Relaxed crystal structures

MgAu2F12 (P-4m2), relaxed in r2SCAN+rVV10:
{"group": "P-4m2", "cell": {"a": 5.925, "c": 6.419}, "sites": [["Mg", "1a", 0, 0, 0], ["Au", "2g", 0, 0.5, 0.2172], ["F", "2g", 0, 0.5, 0.5123], ["F", "2g", 0, 0.5, 0.9209], ["F", "8l", 0.2012, 0.2461, 0.205]]}

TlMgF3 (Pm-3m), relaxed in r2SCAN+rVV10:
{"group": "Pm-3m", "cell": {"a": 4.058}, "sites": [["Tl", "1a", 0, 0, 0], ["Mg", "1b", 0.5, 0.5, 0.5], ["F", "3c", 0, 0.5, 0.5]]}

MgGaF3 (R3m), relaxed in r2SCAN+rVV10:
{"group": "R3m", "cell": {"a": 5.652, "c": 6.886}, "sites": [["Ga", "3a", 0, 0, 0.055], ["Mg", "3a", 0, 0, 0.5098], ["F", "9b", 0.4931, 0.5069, -0.0104]]}

GaF (P4/nmm), relaxed in r2SCAN+rVV10:
{"group": "P4/nmm", "origin": 1, "cell": {"a": 3.677, "c": 4.483}, "sites": [["F", "2a", 0, 0, 0], ["Ga", "2c", 0, 0.5, 0.2939]]}

Mg3TeF4 (P-4m2), relaxed in r2SCAN+rVV10:
{"group": "P-4m2", "cell": {"a": 4.054, "c": 8.307}, "sites": [["Mg", "1a", 0, 0, 0], ["Mg", "2g", 0, 0.5, 0.2863], ["Te", "1c", 0.5, 0.5, 0.5], ["F", "2g", 0, 0.5, 0.0449], ["F", "2e", 0, 0, 0.2324]]}

MgHg3F6 (R32), relaxed in r2SCAN+rVV10:
{"group": "R32", "cell": {"a": 8.715, "c": 7.38}, "sites": [["Mg", "3a", 0, 0, 0], ["Hg", "9e", 0.1758, 0, 0.5], ["F", "18f", 0.0835, 0.2109, 0.163]]}

MgHg2F4 (I4mm), relaxed in r2SCAN+rVV10:
{"group": "I4mm", "cell": {"a": 3.86, "c": 16.923}, "sites": [["Mg", "2a", 0, 0, 0], ["Hg", "2a", 0, 0, 0.2379], ["Hg", "2a", 0, 0, 0.3891], ["F", "4b", 0, 0.5, -0.0129], ["F", "2a", 0, 0, 0.1139], ["F", "2a", 0, 0, 0.8795]]}

MgCd3F6 (R32), relaxed in r2SCAN+rVV10:
{"group": "R32", "cell": {"a": 8.757, "c": 7.026}, "sites": [["Mg", "3a", 0, 0, 0], ["Cd", "9e", 0.1784, 0, 0.5], ["F", "18f", 0.0817, 0.2126, 0.1693]]}

Mg4Hg3F12 (R3), relaxed in r2SCAN+rVV10:
{"group": "R3", "cell": {"a": 7.501, "c": 17.799}, "sites": [["Mg", "3a", 0, 0, 0.625], ["Mg", "9b", 0.6673, 0.8468, 0.4695], ["Hg", "9b", 0.2231, 0.041, 0.0246], ["F", "9b", 0.5773, 0.7816, 0.1094], ["F", "9b", 0.4018, 0.1996, 0.9084], ["F", "9b", 0.5858, 0.793, 0.3578], ["F", "9b", 0.4077, 0.1973, 0.1415]]}
